Relaxed crystal structures

CsNaZnTe2 (C2/c), relaxed in r2SCAN+rVV10:
{"group": "C2/c", "cell": {"a": 8.818, "b": 13.28, "c": 7.204, "beta": 121.72}, "sites": [["Cs", "4e", 0, 0.1232, 0.25], ["Na", "4e", 0, 0.7556, 0.25], ["Zn", "4e", 0, 0.5006, 0.25], ["Te", "8f", 0.1836, 0.3918, 0.1237]]}

Cs4Te (Pm-3m), relaxed in r2SCAN+rVV10:
{"group": "Pm-3m", "cell": {"a": 7.544}, "sites": [["Cs", "1a", 0, 0, 0], ["Te", "1b", 0.5, 0.5, 0.5], ["Cs", "3c", 0, 0.5, 0.5]]}

Cs2Te5 (C2/m), relaxed in r2SCAN+rVV10:
{"group": "C2/m", "cell": {"a": 12.205, "b": 9.399, "c": 5.785, "beta": 118.6}, "sites": [["Cs", "4i", 0.3222, 0, 1.0031], ["Te", "2a", 0, 0, 0], ["Te", "8j", 0.0919, 0.231, 0.4223]]}

Cs2Te2 (Immm), relaxed in r2SCAN+rVV10:
{"group": "Immm", "cell": {"a": 5.876, "b": 10.783, "c": 6.829}, "sites": [["Cs", "4g", 0, 0.3064, 0], ["Te", "4i", 0, 0, 0.2956]]}

Zn4Te5 (C2), relaxed in r2SCAN+rVV10:
{"group": "C2", "cell": {"a": 5.852, "b": 6.298, "c": 14.22, "beta": 91.78}, "sites": [["Te", "2a", 0, 0, 0], ["Zn", "4c", 0.2588, 0.2502, 0.1073], ["Te", "4c", 0.5105, -0.0052, 0.2147], ["Zn", "4c", 0.7918, 0.2113, 0.3235], ["Te", "4c", 0.1311, 0.0379, 0.4198]]}

CsTe2 (C2), relaxed in r2SCAN+rVV10:
{"group": "C2", "cell": {"a": 13.389, "b": 5.839, "c": 7.638, "beta": 107.64}, "sites": [["Cs", "4c", 0.1424, 0.29, 0.2455], ["Te", "4c", 0.0625, -0.1835, 0.691], ["Te", "4c", 0.139, 0.2603, 0.7411]]}
